Relaxed structures: F-43m BAs(110) on P42/mnm MgSb2O6(101)

3 cells of BAs(110) on 1 of MgSb2O6(101), with [001] along [010]; the film is strained by +2.1% and −2.7% in the plane and +0.7% along its normal. The learned potential PET-MAD placed the film on the substrate, for up to three pairs of terminations. DFT then relaxed up to 6 Å on each side of the interface, with the rest of the substrate held and the rest of the film rigid, and the same atoms of each slab alone.

The interface (42 As, 42 B, 10 Mg, 60 O and 20 Sb atoms), relaxed in r2SCAN+rVV10:
174
Lattice="4.6503 0 0 0 10.3565 0 0 0 60.48" pbc="T T F"
O 4.095 0.192 7.865
O 1.18 3.692 8.038
Mg 0.129 2.051 8.284
O 3.796 7.852 9.239
O 3.298 2.669 9.449
Sb 4.558 9.648 9.441
Sb 2.152 4.391 9.493
O 1.409 6.168 9.517
O 1.102 0.926 9.61
O 3.735 5.082 10.503
Sb 0.005 6.855 10.723
O 0.95 8.641 10.826
O 3.324 10.294 10.792
Sb 2.369 1.656 10.896
O 1.41 3.399 11.008
O 3.261 7.42 12.075
O 3.73 2.294 12.151
Mg 4.631 4.126 12.22
Mg 2.32 9.244 12.218
O 0.916 5.941 12.274
O 1.411 0.73 12.356
O 3.204 4.743 13.492
O 3.759 9.914 13.51
Sb 0 1.343 13.6
Sb 2.325 6.522 13.6
O 0.921 3.089 13.753
O 1.404 8.267 13.753
O 3.246 2.005 14.839
O 3.729 7.184 14.839
Sb 2.325 3.751 14.992
Sb 0 8.929 14.992
O 0.888 0.357 15.09
O 1.437 5.535 15.09
O 3.729 4.35 16.263
O 3.246 9.528 16.263
Mg 2.325 1.002 16.374
Mg 0 6.18 16.374
O 1.404 2.832 16.485
O 0.921 8.011 16.485
O 3.762 1.647 17.657
O 3.213 6.825 17.657
Sb 0 3.431 17.755
Sb 2.325 8.61 17.755
O 1.404 -0.001 17.908
O 0.921 5.177 17.908
O 3.246 4.093 18.994
O 3.729 9.271 18.994
Sb 0 0.661 19.147
Sb 2.325 5.839 19.147
O 0.888 2.445 19.245
O 1.437 7.623 19.245
O 3.246 1.26 20.418
O 3.729 6.438 20.418
Mg 2.325 3.09 20.529
Mg 0 8.268 20.529
O 1.404 4.92 20.64
O 0.921 10.098 20.64
O 3.762 3.735 21.813
O 3.213 8.914 21.813
Sb 2.325 0.341 21.91
Sb 0 5.519 21.91
O 1.404 2.087 22.063
O 0.921 7.265 22.063
O 3.727 1.004 23.157
O 3.269 6.189 23.172
Sb 4.649 2.752 23.317
Sb 2.325 7.925 23.282
O 0.89 4.534 23.4
O 1.435 9.705 23.392
O 3.253 3.344 24.594
O 3.707 8.552 24.575
Mg 0.012 0.017 24.694
Mg 2.327 5.173 24.713
O 1.375 7.005 24.733
O 0.941 1.823 24.803
O 3.251 0.641 26.028
Sb 0.01 7.628 26.014
Sb 2.319 2.418 26.113
O 3.647 5.894 26.12
O 1.332 4.146 26.209
O 0.975 9.363 26.216
O 3.588 3.118 27.367
O 0.958 6.727 27.402
O 3.395 8.415 27.362
Sb 0.018 4.778 27.516
Sb 2.3 10.044 27.481
O 1.419 1.417 27.653
Mg 2.448 7.115 28.535
O 1.652 8.948 29.086
O 1.891 5.423 29.391
As 4.192 0.374 30.151
B 0.821 9.05 30.227
B 1.01 5.594 30.391
As 4.341 7.258 30.388
As 4.403 3.889 30.466
B 0.524 2.064 30.664
B 3.166 0.357 32.02
As 1.984 9.006 32.04
As 1.997 2.069 32.077
B 3.136 3.813 32.095
B 3.195 7.292 32.083
As 2.037 5.555 32.19
As 4.32 0.367 33.759
B 0.827 2.086 33.797
As 4.336 3.811 33.797
B 0.821 5.552 33.812
As 4.33 7.289 33.799
B 0.848 9.011 33.767
B 3.161 0.376 35.486
As 2.004 2.102 35.485
B 3.161 3.828 35.486
As 2.004 5.554 35.485
B 3.161 7.28 35.486
As 2.004 9.007 35.485
As 4.329 0.376 37.187
B 0.836 2.102 37.188
As 4.329 3.828 37.187
B 0.836 5.554 37.188
As 4.329 7.28 37.187
B 0.836 9.006 37.188
B 3.161 0.376 38.889
As 2.004 2.102 38.889
B 3.161 3.828 38.889
As 2.004 5.554 38.889
B 3.161 7.28 38.889
As 2.004 9.007 38.889
As 4.329 0.376 40.59
B 0.836 2.102 40.591
As 4.329 3.828 40.59
B 0.836 5.554 40.591
As 4.329 7.28 40.59
B 0.836 9.006 40.591
B 3.161 0.376 42.293
As 2.004 2.102 42.292
B 3.161 3.828 42.293
As 2.004 5.554 42.292
B 3.161 7.28 42.293
As 2.004 9.007 42.292
As 4.329 0.376 43.993
B 0.836 2.102 43.994
As 4.329 3.828 43.993
B 0.836 5.554 43.994
As 4.329 7.28 43.993
B 0.836 9.006 43.994
B 3.161 0.376 45.696
As 2.004 2.102 45.695
B 3.161 3.828 45.696
As 2.004 5.554 45.695
B 3.161 7.28 45.696
As 2.004 9.007 45.695
As 4.329 0.376 47.397
B 0.836 2.102 47.398
As 4.329 3.828 47.397
B 0.836 5.554 47.398
As 4.329 7.28 47.397
B 0.836 9.006 47.398
B 3.155 0.375 49.079
As 1.998 2.103 49.099
B 3.155 3.827 49.079
As 1.998 5.555 49.099
B 3.155 7.279 49.079
As 1.998 9.007 49.099
As 4.343 0.377 50.793
B 0.833 2.101 50.815
As 4.343 3.829 50.793
B 0.833 5.553 50.815
As 4.343 7.281 50.793
B 0.833 9.006 50.815
B 2.884 0.379 52.146
B 2.884 3.831 52.146
B 2.884 7.283 52.146
As 1.907 2.103 52.666
As 1.907 5.555 52.666
As 1.907 9.008 52.666

The strained slab of F-43m BAs(110) alone (42 As and 42 B atoms), relaxed in r2SCAN+rVV10:
84
Lattice="4.6503 0 0 0 10.3565 0 0 0 35.84" pbc="T T F"
As 4.251 0.411 6.674
As 4.251 3.863 6.674
As 4.25 7.315 6.674
B 0.582 2.137 7.215
B 0.582 5.589 7.216
B 0.582 9.041 7.216
B 3.197 0.412 8.55
B 3.197 3.863 8.549
B 3.196 7.316 8.55
As 2.052 2.137 8.568
As 2.052 5.589 8.568
As 2.052 9.043 8.568
As 4.363 0.412 10.255
B 0.866 2.139 10.281
As 4.362 3.865 10.255
B 0.866 5.591 10.281
As 4.362 7.317 10.255
B 0.866 9.043 10.281
B 3.199 0.413 11.964
As 2.043 2.139 11.964
B 3.199 3.865 11.964
As 2.043 5.591 11.964
B 3.199 7.317 11.964
As 2.043 9.044 11.964
As 4.368 0.413 13.665
B 0.874 2.139 13.666
As 4.368 3.865 13.665
B 0.874 5.591 13.666
As 4.368 7.317 13.665
B 0.874 9.043 13.666
B 3.199 0.413 15.368
As 2.043 2.139 15.367
B 3.199 3.865 15.368
As 2.043 5.591 15.367
B 3.199 7.317 15.368
As 2.043 9.044 15.367
As 4.368 0.413 17.069
B 0.874 2.139 17.069
As 4.368 3.865 17.069
B 0.874 5.591 17.069
As 4.368 7.317 17.069
B 0.874 9.043 17.069
B 3.199 0.413 18.771
As 2.043 2.139 18.77
B 3.199 3.865 18.771
As 2.043 5.591 18.77
B 3.199 7.317 18.771
As 2.043 9.044 18.77
As 4.368 0.413 20.472
B 0.874 2.139 20.473
As 4.368 3.865 20.472
B 0.874 5.591 20.473
As 4.368 7.317 20.472
B 0.874 9.043 20.473
B 3.199 0.413 22.174
As 2.043 2.139 22.174
B 3.199 3.865 22.174
As 2.043 5.591 22.174
B 3.199 7.317 22.174
As 2.043 9.044 22.174
As 4.368 0.413 23.875
B 0.874 2.139 23.876
As 4.368 3.865 23.875
B 0.874 5.591 23.876
As 4.368 7.317 23.875
B 0.874 9.043 23.876
B 3.193 0.412 25.558
As 2.037 2.14 25.577
B 3.193 3.864 25.558
As 2.037 5.592 25.577
B 3.193 7.316 25.558
As 2.037 9.044 25.577
As 4.382 0.414 27.271
B 0.872 2.138 27.293
As 4.382 3.866 27.271
B 0.872 5.59 27.293
As 4.382 7.318 27.271
B 0.872 9.043 27.293
B 2.923 0.416 28.624
B 2.923 3.868 28.624
B 2.923 7.32 28.624
As 1.946 2.14 29.145
As 1.946 5.593 29.145
As 1.946 9.045 29.145
